Relaxed crystal structures

Lu2Sc2Ni2C5 (Pmm2), relaxed in r2SCAN:
{"group": "Pmm2", "cell": {"a": 3.426, "b": 11.117, "c": 3.598}, "sites": [["Lu", "1a", 0, 0, 0], ["Lu", "1d", 0.5, 0.5, 0.2254], ["Sc", "2g", 0, 0.3019, 0.7227], ["Ni", "2h", 0.5, 0.1192, 0.5114], ["C", "1b", 0, 0.5, 0.729], ["C", "2h", 0.5, 0.1723, 0.0097], ["C", "2h", 0.5, 0.2769, 0.2179]]}

Lu2C (R-3m), relaxed in r2SCAN:
{"group": "R-3m", "cell": {"a": 3.493, "c": 17.504}, "sites": [["Lu", "6c", 0, 0, 0.2589], ["C", "3a", 0, 0, 0]]}

LuScNi2 (Pmmn), relaxed in r2SCAN:
{"group": "Pmmn", "origin": 2, "cell": {"a": 3.495, "b": 4.122, "c": 9.62}, "sites": [["Lu", "2a", 0.25, 0.25, 0.1138], ["Sc", "2b", 0.25, 0.75, 0.395], ["Ni", "2a", 0.25, 0.25, 0.8146], ["Ni", "2b", 0.25, 0.75, 0.6672]]}

Lu2Ni3 (Cmce), relaxed in r2SCAN:
{"group": "Cmce", "cell": {"a": 5.049, "b": 8.818, "c": 7.304}, "sites": [["Lu", "8f", 0, 0.1599, 0.4035], ["Ni", "4a", 0, 0, 0], ["Ni", "8e", 0.25, 0.4039, 0.25]]}

LuScNi2 (Fm-3m), relaxed in r2SCAN:
{"group": "Fm-3m", "cell": {"a": 6.425}, "sites": [["Lu", "4a", 0, 0, 0], ["Sc", "4b", 0.5, 0.5, 0.5], ["Ni", "8c", 0.25, 0.25, 0.25]]}

LuNiC (P42/mmc), relaxed in r2SCAN:
{"group": "P4_2/mmc", "cell": {"a": 3.58, "c": 6.623}, "sites": [["Lu", "2e", 0, 0, 0.25], ["Ni", "2b", 0.5, 0.5, 0], ["C", "2c", 0, 0.5, 0]]}

LuNi2 (Imma), relaxed in r2SCAN:
{"group": "Imma", "cell": {"a": 3.941, "b": 6.782, "c": 6.96}, "sites": [["Lu", "4e", 0, 0.25, 0.541], ["Ni", "8h", 0, 0.0429, 0.1631]]}
